Relaxed structures from a DFT study of As on Si's site next to a vacancy of C in SiC (P63mc); 4H polytype, on the C site with 4 Si at 1.89 Å and the Si site with 4 C at 1.89 to 1.90 Å

They can include metastable forms, forms that only their symmetry keeps from distorting, and reference structures, such as a clean host or a free molecule. Many lattices were held, and may come from another functional. Learned potentials proposed many of the starting structures, and made any amorphous part.

A supercell with the defect (1 As, 79 C and 79 Si atoms, charge -1), relaxed in r2SCAN:
159
Lattice="-6.1558 10.6622 0 7.6948 -2.6655 -10.0772 -12.3116 -5.3311 0" pbc="T T T"
Si -1.542 -2.649 -10.076
Si -4.637 2.674 -10.063
Si -1.528 2.68 -10.057
Si 1.556 2.67 -10.056
Si 0.011 5.333 -10.056
Si -3.093 5.358 -10.057
C -6.163 -5.326 -8.205
C -3.077 -5.344 -8.199
C -7.691 -2.666 -8.187
C -4.605 -2.673 -8.181
C -1.546 -2.674 -8.179
C 1.534 -2.659 -8.188
C 4.615 -2.663 -8.188
C -9.232 -0.001 -8.188
C -6.151 -0.006 -8.194
C -3.073 0.006 -8.203
C -0.01 0.007 -8.202
C 3.075 0.002 -8.191
C -10.774 2.658 -8.202
C -7.693 2.656 -8.201
C -4.621 2.664 -8.179
C -1.542 2.675 -8.167
C 1.548 2.661 -8.169
C -6.151 5.336 -8.2
C -3.079 5.343 -8.173
C 0 5.339 -8.171
Si -4.63 -6.227 -7.581
Si -6.153 -3.554 -7.561
Si -0.004 -3.556 -7.554
Si -7.692 -0.889 -7.559
Si -4.607 -0.892 -7.564
Si -1.544 -0.894 -7.559
Si 1.528 -0.881 -7.566
Si 4.613 -0.887 -7.563
Si -9.235 1.779 -7.56
Si -6.153 1.769 -7.559
Si -3.077 1.774 -7.554
Si -0.003 1.776 -7.553
Si 3.082 1.775 -7.55
Si -7.684 4.434 -7.574
Si -4.618 4.444 -7.553
Si 1.54 4.443 -7.551
Si -3.082 7.117 -7.55
Si -0.001 7.111 -7.551
Si -3.078 -3.587 -7.529
Si -1.538 4.449 -7.545
C -7.713 -6.223 -5.668
C -9.234 -3.557 -5.657
C -6.162 -3.558 -5.663
C -10.77 -0.889 -5.657
C -7.695 -0.889 -5.664
C -4.611 -0.91 -5.663
C -1.548 -0.926 -5.654
C 1.529 -0.894 -5.667
C -12.318 1.772 -5.661
C -9.232 1.784 -5.667
C -6.139 1.755 -5.674
C -3.071 1.761 -5.658
C -0.002 1.764 -5.657
C -10.826 4.415 -5.723
C -7.655 4.411 -5.712
C -4.604 4.433 -5.661
C -1.533 4.439 -5.652
C -6.156 7.092 -5.659
C -3.081 7.108 -5.658
C -3.087 -3.639 -5.606
Si -6.171 -5.339 -5.059
Si -7.669 2.66 -5.052
Si -7.698 -2.664 -5.037
Si -4.612 -2.693 -5.04
Si -1.556 -2.724 -5.013
Si -12.307 0.005 -5.032
Si -9.232 0.012 -5.04
Si -6.149 -0.009 -5.039
Si -3.075 -0.02 -5.036
Si -0.013 -0.02 -5.037
Si 3.065 -0.004 -5.039
Si -10.783 2.675 -5.038
Si -4.607 2.653 -5.04
Si -1.535 2.659 -5.036
Si 1.537 2.663 -5.037
Si -9.251 5.146 -4.979
Si -6.149 5.314 -5.035
Si -3.07 5.328 -5.033
Si -4.624 7.99 -5.037
Si -1.541 7.995 -5.037
C -9.263 -5.329 -3.151
C -10.776 -2.664 -3.15
C -9.232 0.029 -3.154
C -6.163 0.016 -3.15
C -4.585 2.65 -3.152
C -7.654 2.697 -3.181
C -10.743 2.761 -3.165
C -12.409 5.334 -3.164
C -6.084 5.316 -3.151
C -7.711 -2.649 -3.148
C -4.647 -2.615 -3.15
C -12.285 0.029 -3.146
C -3.073 -0.022 -3.145
C -0.019 -0.03 -3.148
C -13.855 2.671 -3.15
C -1.524 2.665 -3.147
C -3.048 5.331 -3.147
C -7.728 7.897 -3.126
C -4.618 7.99 -3.148
Si -9.081 3.919 -2.742
Si -10.794 -4.45 -2.522
Si -7.737 -4.425 -2.517
Si -12.3 -1.759 -2.52
Si -9.244 -1.753 -2.521
Si -6.181 -1.753 -2.51
Si -3.069 -1.804 -2.507
Si -13.832 0.895 -2.519
Si -7.703 0.938 -2.528
Si -4.61 0.88 -2.52
Si -1.54 0.88 -2.52
Si -10.741 0.969 -2.526
Si -6.121 3.549 -2.534
Si -15.396 3.556 -2.52
Si -12.308 3.564 -2.53
Si -3.062 3.553 -2.523
As -10.713 6.159 -2.54
Si -4.591 6.213 -2.519
Si -6.179 8.835 -2.513
Si -7.689 6.04 -2.431
C -9.228 3.625 -0.684
C -10.778 -4.44 -0.629
C -12.306 -1.767 -0.627
C -9.238 -1.763 -0.627
C -6.165 -1.757 -0.622
C -13.839 0.893 -0.622
C -10.763 0.916 -0.628
C -7.702 0.913 -0.629
C -4.616 0.891 -0.624
C -1.54 0.89 -0.626
C -15.389 3.555 -0.627
C -12.314 3.572 -0.632
C -6.145 3.564 -0.631
C -3.075 3.558 -0.629
C -13.864 6.231 -0.625
C -4.603 6.221 -0.621
C -9.233 8.881 -0.613
C -6.154 8.883 -0.622
C -7.659 6.236 -0.548
C -10.804 6.251 -0.543
Si -10.772 -2.66 -0.004
Si -7.699 -2.653 -0.003
Si -15.38 0.003 0
Si -12.294 0.012 0
Si -6.167 0.021 -0.002
Si -3.079 0.001 0
Si -0.001 -0.003 -0.007
Si -16.926 2.664 0
Si -13.843 2.671 -0.005
Si -10.745 2.709 -0.038
Si -7.716 2.708 -0.038
Si -4.618 2.672 -0.005
Si -1.538 2.673 -0.009
Si -15.396 5.331 -0.005
